Relaxed structures from a DFT study of CH3C(CH2)(CH3)NH2 adsorbed on Ru(0001)

They can include metastable forms and reference structures, such as a clean host or a free molecule. Learned potentials proposed many of the starting structures, and made any amorphous part.

A slab (C4H10NRu64), relaxed in rev-vdW-DF2 with the first 32 atoms held:
79
Lattice="10.8425 0 0 -5.4212 9.3898 0 0 0 25" pbc="T T F"
Ru 0 1.565 6
Ru 2.711 1.565 6
Ru 5.421 1.565 6
Ru 8.132 1.565 6
Ru -1.355 3.912 6
Ru 1.355 3.912 6
Ru 4.066 3.912 6
Ru 6.777 3.912 6
Ru -2.711 6.26 6
Ru 0 6.26 6
Ru 2.711 6.26 6
Ru 5.421 6.26 6
Ru -4.066 8.607 6
Ru -1.355 8.607 6
Ru 1.355 8.607 6
Ru 4.066 8.607 6
Ru 1.355 0.783 8.138
Ru 4.066 0.783 8.138
Ru 6.777 0.783 8.138
Ru 9.487 0.783 8.138
Ru 0 3.13 8.138
Ru 2.711 3.13 8.138
Ru 5.421 3.13 8.138
Ru 8.132 3.13 8.138
Ru -1.355 5.477 8.138
Ru 1.355 5.477 8.138
Ru 4.066 5.477 8.138
Ru 6.777 5.477 8.138
Ru -2.711 7.825 8.138
Ru 0 7.825 8.138
Ru 2.711 7.825 8.138
Ru 5.421 7.825 8.138
Ru 1.36 3.903 10.248
Ru 0.009 1.562 10.264
Ru 2.711 1.569 10.268
Ru 5.433 1.558 10.265
Ru 8.138 1.562 10.268
Ru -1.349 3.904 10.276
Ru 4.061 3.909 10.267
Ru 6.787 3.904 10.275
Ru -2.707 6.251 10.268
Ru 0.008 6.256 10.272
Ru 2.713 6.255 10.267
Ru 5.431 6.257 10.267
Ru -4.058 8.603 10.271
Ru -1.344 8.596 10.27
Ru 1.365 8.605 10.273
Ru 4.076 8.601 10.26
Ru 4.062 0.727 12.308
Ru 1.348 0.772 12.33
Ru 6.797 0.764 12.331
Ru 9.489 0.775 12.338
Ru 0.008 3.12 12.328
Ru 8.157 3.126 12.336
Ru -1.353 5.471 12.334
Ru 1.337 5.473 12.322
Ru 6.815 5.485 12.323
Ru -2.709 7.812 12.33
Ru 0.016 7.812 12.335
Ru 2.705 7.85 12.32
Ru 5.443 7.849 12.324
Ru 2.769 3.113 12.387
Ru 5.41 3.124 12.357
Ru 4.066 5.508 12.371
H 5.047 2.865 14.221
C 3.887 3.012 14.245
N 4.143 5.447 14.556
H 3.598 2.07 14.747
H 1.601 4.607 14.772
H 5.138 5.614 14.754
H 3.634 6.257 14.928
C 3.693 4.181 15.233
C 2.23 4.339 15.64
H 1.841 3.392 16.04
H 5.623 3.865 16.209
H 2.119 5.118 16.412
C 4.561 3.966 16.483
H 4.257 3.048 17.006
H 4.459 4.808 17.185

A slab (C4H10NRu64), relaxed in rev-vdW-DF2 with the first 32 atoms held:
79
Lattice="10.8425 0 0 -5.4212 9.3898 0 0 0 25" pbc="T T F"
Ru 0 1.565 6
Ru 2.711 1.565 6
Ru 5.421 1.565 6
Ru 8.132 1.565 6
Ru -1.355 3.912 6
Ru 1.355 3.912 6
Ru 4.066 3.912 6
Ru 6.777 3.912 6
Ru -2.711 6.26 6
Ru 0 6.26 6
Ru 2.711 6.26 6
Ru 5.421 6.26 6
Ru -4.066 8.607 6
Ru -1.355 8.607 6
Ru 1.355 8.607 6
Ru 4.066 8.607 6
Ru 1.355 0.783 8.138
Ru 4.066 0.783 8.138
Ru 6.777 0.783 8.138
Ru 9.487 0.783 8.138
Ru 0 3.13 8.138
Ru 2.711 3.13 8.138
Ru 5.421 3.13 8.138
Ru 8.132 3.13 8.138
Ru -1.355 5.477 8.138
Ru 1.355 5.477 8.138
Ru 4.066 5.477 8.138
Ru 6.777 5.477 8.138
Ru -2.711 7.825 8.138
Ru 0 7.825 8.138
Ru 2.711 7.825 8.138
Ru 5.421 7.825 8.138
Ru 2.721 6.26 10.248
Ru 0.01 1.559 10.26
Ru 2.718 1.558 10.267
Ru 5.433 1.56 10.275
Ru 8.138 1.561 10.268
Ru -1.349 3.905 10.273
Ru 1.361 3.913 10.267
Ru 4.066 3.919 10.267
Ru 6.789 3.906 10.265
Ru -2.695 6.256 10.27
Ru 0.007 6.255 10.272
Ru 5.418 6.257 10.268
Ru -4.058 8.603 10.271
Ru -1.346 8.608 10.268
Ru 1.366 8.606 10.276
Ru 4.073 8.601 10.264
Ru 4.079 0.745 12.323
Ru 1.345 0.751 12.324
Ru 6.793 0.762 12.336
Ru 9.495 0.784 12.338
Ru -0.024 3.122 12.32
Ru 8.158 3.121 12.331
Ru -1.336 5.47 12.335
Ru 1.35 5.495 12.322
Ru 6.823 5.509 12.308
Ru -2.698 7.83 12.33
Ru 0.006 7.826 12.334
Ru 2.723 7.823 12.328
Ru 5.427 7.837 12.33
Ru 2.685 3.114 12.371
Ru 5.421 3.143 12.356
Ru 4.11 5.435 12.388
H 5.462 3.585 14.221
C 4.755 4.517 14.246
N 2.776 3.075 14.556
H 5.427 5.238 14.749
H 3.13 2.13 14.754
H 2.23 5.695 14.775
H 1.82 3.111 14.929
C 3.647 4.099 15.234
C 2.776 5.284 15.643
H 3.4 6.095 16.046
H 4.888 2.586 16.206
H 2.046 4.987 16.413
C 4.268 3.454 16.483
H 4.91 4.177 17.006
H 3.488 3.118 17.184

A slab (C4H10NRu64), relaxed in rev-vdW-DF2 with the first 32 atoms held:
79
Lattice="10.8425 0 0 -5.4212 9.3898 0 0 0 25" pbc="T T F"
Ru 0 1.565 6
Ru 2.711 1.565 6
Ru 5.421 1.565 6
Ru 8.132 1.565 6
Ru -1.355 3.912 6
Ru 1.355 3.912 6
Ru 4.066 3.912 6
Ru 6.777 3.912 6
Ru -2.711 6.26 6
Ru 0 6.26 6
Ru 2.711 6.26 6
Ru 5.421 6.26 6
Ru -4.066 8.607 6
Ru -1.355 8.607 6
Ru 1.355 8.607 6
Ru 4.066 8.607 6
Ru 1.355 0.783 8.138
Ru 4.066 0.783 8.138
Ru 6.777 0.783 8.138
Ru 9.487 0.783 8.138
Ru 0 3.13 8.138
Ru 2.711 3.13 8.138
Ru 5.421 3.13 8.138
Ru 8.132 3.13 8.138
Ru -1.355 5.477 8.138
Ru 1.355 5.477 8.138
Ru 4.066 5.477 8.138
Ru 6.777 5.477 8.138
Ru -2.711 7.825 8.138
Ru 0 7.825 8.138
Ru 2.711 7.825 8.138
Ru 5.421 7.825 8.138
Ru 2.716 6.261 10.248
Ru 0.008 1.558 10.267
Ru 2.721 1.561 10.267
Ru 5.435 1.556 10.276
Ru 8.138 1.563 10.269
Ru -1.353 3.908 10.264
Ru 1.364 3.911 10.266
Ru 4.069 3.921 10.263
Ru 6.789 3.907 10.271
Ru -2.692 6.26 10.264
Ru 0.007 6.251 10.271
Ru 5.421 6.256 10.273
Ru -4.06 8.598 10.264
Ru -1.351 8.609 10.271
Ru 1.366 8.607 10.273
Ru 4.074 8.599 10.27
Ru 1.356 0.768 12.332
Ru 4.065 0.766 12.33
Ru 6.797 0.765 12.335
Ru 9.494 0.784 12.336
Ru -0.009 3.127 12.332
Ru 2.674 3.1 12.316
Ru 8.164 3.097 12.323
Ru -1.313 5.475 12.325
Ru 1.354 5.478 12.326
Ru -2.685 7.85 12.322
Ru 0.004 7.82 12.331
Ru 2.712 7.818 12.325
Ru 5.422 7.849 12.329
Ru 5.399 3.133 12.362
Ru 4.09 5.426 12.387
Ru 6.81 5.498 12.357
H 5.059 3.371 14.244
C 4.615 4.451 14.257
N 6.856 5.428 14.543
H 7.49 4.642 14.739
H 4.873 7.229 14.732
H 3.652 4.249 14.76
H -3.521 6.27 14.903
C 5.538 5.209 15.23
C 4.959 6.569 15.614
H 3.947 6.451 16.027
H 6.214 3.391 16.238
H 5.59 7.066 16.368
C 5.782 4.372 16.496
H 4.834 4.196 17.026
H 6.469 4.887 17.185

A slab (C4H10NRu64), relaxed in rev-vdW-DF2 with the first 32 atoms held:
79
Lattice="10.8425 0 0 -5.4212 9.3898 0 0 0 25" pbc="T T F"
Ru 0 1.565 6
Ru 2.711 1.565 6
Ru 5.421 1.565 6
Ru 8.132 1.565 6
Ru -1.355 3.912 6
Ru 1.355 3.912 6
Ru 4.066 3.912 6
Ru 6.777 3.912 6
Ru -2.711 6.26 6
Ru 0 6.26 6
Ru 2.711 6.26 6
Ru 5.421 6.26 6
Ru -4.066 8.607 6
Ru -1.355 8.607 6
Ru 1.355 8.607 6
Ru 4.066 8.607 6
Ru 1.355 0.783 8.138
Ru 4.066 0.783 8.138
Ru 6.777 0.783 8.138
Ru 9.487 0.783 8.138
Ru 0 3.13 8.138
Ru 2.711 3.13 8.138
Ru 5.421 3.13 8.138
Ru 8.132 3.13 8.138
Ru -1.355 5.477 8.138
Ru 1.355 5.477 8.138
Ru 4.066 5.477 8.138
Ru 6.777 5.477 8.138
Ru -2.711 7.825 8.138
Ru 0 7.825 8.138
Ru 2.711 7.825 8.138
Ru 5.421 7.825 8.138
Ru 2.716 1.566 10.248
Ru 0.007 1.556 10.271
Ru 5.421 1.561 10.273
Ru 8.15 1.565 10.264
Ru -1.351 3.914 10.271
Ru 1.366 3.912 10.273
Ru 4.074 3.904 10.27
Ru 6.782 3.904 10.265
Ru -2.7 6.256 10.267
Ru 0.014 6.251 10.276
Ru 2.717 6.258 10.269
Ru 5.429 6.253 10.267
Ru -4.057 8.606 10.266
Ru -1.352 8.616 10.263
Ru 1.367 8.602 10.271
Ru 4.069 8.602 10.264
Ru 1.354 0.783 12.326
Ru 9.53 0.78 12.325
Ru 0.004 3.125 12.331
Ru 2.712 3.123 12.325
Ru 5.422 3.154 12.329
Ru 8.157 3.155 12.322
Ru -1.356 5.461 12.33
Ru 1.376 5.46 12.334
Ru 4.072 5.479 12.336
Ru 6.777 5.464 12.332
Ru -2.747 7.795 12.316
Ru 2.743 7.792 12.323
Ru 5.412 7.822 12.332
Ru 4.09 0.732 12.386
Ru 6.81 0.803 12.358
Ru -0.023 7.828 12.362
H -0.365 8.07 14.247
C -0.808 9.15 14.259
N 6.855 0.732 14.544
H 4.882 2.541 14.721
H 2.063 9.332 14.742
H -1.772 8.949 14.761
H 7.324 1.572 14.905
C 5.535 0.521 15.231
C 4.961 1.884 15.607
H 3.946 1.774 16.016
H 0.782 8.095 16.249
H 5.593 2.383 16.36
C 0.351 9.078 16.501
H -0.599 8.907 17.028
H 6.457 0.205 17.191
